Relaxed crystal structures

TiOCl (Pmmn), relaxed in r2SCAN+U+rVV10:
{"group": "Pmmn", "origin": 2, "cell": {"a": 3.414, "b": 3.774, "c": 7.973}, "sites": [["Ti", "2a", 0.25, 0.25, 0.1204], ["O", "2b", 0.25, 0.75, 0.0549], ["Cl", "2b", 0.25, 0.75, 0.6654]]}

YTiO3 (Pnma), relaxed in r2SCAN+U+rVV10:
{"group": "Pbnm", "cell": {"a": 5.313, "b": 5.721, "c": 7.582}, "sites": [["Y", "4c", 0.9762, 0.0756, 0.25], ["Ti", "4b", 0.5, 0, 0], ["O", "4c", 0.1251, 0.4555, 0.25], ["O", "8d", 0.6893, 0.3106, 0.0582]]}

TiBO3 (C2/c), relaxed in r2SCAN+U+rVV10:
{"group": "C2/c", "cell": {"a": 8.175, "b": 4.627, "c": 5.65, "beta": 118.23}, "sites": [["Ti", "4c", 0.25, 0.25, 0], ["B", "4e", 0, 0.2495, 0.25], ["O", "4e", 0, 0.9526, 0.25], ["O", "8f", 0.1459, 0.4002, 0.2513]]}

LuTiO3 (Pnma), relaxed in r2SCAN+U+rVV10:
{"group": "Pbnm", "cell": {"a": 5.241, "b": 5.657, "c": 7.538}, "sites": [["Lu", "4c", 0.9747, 0.0766, 0.25], ["Ti", "4b", 0.5, 0, 0], ["O", "4c", 0.1358, 0.4477, 0.25], ["O", "8d", 0.6865, 0.3133, 0.0629]]}

CrTi2O6 (P42/mnm), relaxed in r2SCAN+U+rVV10:
{"group": "P4_2/mnm", "cell": {"a": 4.52, "c": 8.859}, "sites": [["Cr", "2a", 0, 0, 0], ["Ti", "4e", 0, 0, 0.3311], ["O", "4f", 0.2968, 0.2968, 0], ["O", "8j", 0.3044, 0.3044, 0.3359]]}

ScTi3O6 (I213), relaxed in r2SCAN+U+rVV10:
{"group": "I2_13", "cell": {"a": 9.63}, "sites": [["Sc", "8a", 0.2517, 0.2517, 0.2517], ["Ti", "12b", 0.4619, 0, 0.25], ["Ti", "12b", 0.9718, 0, 0.25], ["O", "24c", 0.1025, 0.1495, 0.617], ["O", "24c", 0.106, 0.3443, 0.1231]]}

Ti2O3 (I213), relaxed in r2SCAN+U+rVV10:
{"group": "I2_13", "cell": {"a": 9.569}, "sites": [["Ti", "8a", 0.2513, 0.2513, 0.2513], ["Ti", "12b", 0.4641, 0, 0.25], ["Ti", "12b", 0.9739, 0, 0.25], ["O", "24c", 0.1048, 0.1496, 0.6192], ["O", "24c", 0.1077, 0.3442, 0.1259]]}

CrTi3O6 (Ia-3), relaxed in r2SCAN+U+rVV10:
{"group": "Ia-3", "cell": {"a": 9.489}, "sites": [["Cr", "8a", 0, 0, 0], ["Ti", "24d", 0.2825, 0, 0.25], ["O", "48e", 0.0917, 0.139, 0.6288]]}

Ti3VO6 (C2), relaxed in r2SCAN+U+rVV10:
{"group": "C2", "cell": {"a": 13.363, "b": 9.6, "c": 9.457, "beta": 134.84}, "sites": [["Ti", "2a", 0, 0, 0], ["Ti", "2a", 0, 0.495, 0], ["Ti", "2b", 0, 0.0644, 0.5], ["Ti", "2b", 0, 0.5674, 0.5], ["Ti", "4c", 0.2158, 0.0266, 0.4647], ["Ti", "4c", 0.2173, 0.5231, 0.9671], ["Ti", "4c", 0.2491, 0.7785, 0.2135], ["Ti", "4c", 0.2493, 0.7807, 0.7142], ["V", "4c", 0.0004, 0.7779, 0.7506], ["V", "4c", 0.0042, 0.2811, 0.2582], ["O", "4c", 0.0955, 0.4146, 0.6932], ["O", "4c", 0.0948, 0.9139, 0.4922], ["O", "4c", 0.1024, 0.1495, 0.2066], ["O", "4c", 0.1019, 0.6476, 0.9982], ["O", "4c", 0.1233, 0.1323, 0.7703], ["O", "4c", 0.131, 0.6268, 0.479], ["O", "4c", 0.1316, 0.9256, 0.977], ["O", "4c", 0.1379, 0.4297, 0.2955], ["O", "4c", 0.1396, 0.3737, 0.024], ["O", "4c", 0.1428, 0.6773, 0.7584], ["O", "4c", 0.1506, 0.8842, 0.2721], ["O", "4c", 0.1516, 0.1702, 0.5309]]}

CrTiO3 (Ibca), relaxed in r2SCAN+U+rVV10:
{"group": "Ibca", "cell": {"a": 9.2, "b": 9.541, "c": 9.503}, "sites": [["Cr", "8a", 0, 0, 0], ["Cr", "8c", 0.2876, 0, 0.25], ["Ti", "8d", 0.25, 0.2853, 0], ["Ti", "8e", 0, 0.25, 0.2832], ["O", "16f", 0.0896, 0.1352, 0.6317], ["O", "16f", 0.6324, 0.0922, 0.1395], ["O", "16f", 0.1437, 0.6292, 0.0933]]}

YTiO3 (Pnma), relaxed in HSE06+D3:
{"group": "Pbnm", "cell": {"a": 5.26, "b": 5.674, "c": 7.503}, "sites": [["Y", "4c", 0.9754, 0.0756, 0.25], ["Ti", "4b", 0.5, 0, 0], ["O", "4c", 0.1238, 0.4563, 0.25], ["O", "8d", 0.6889, 0.3098, 0.0577]]}
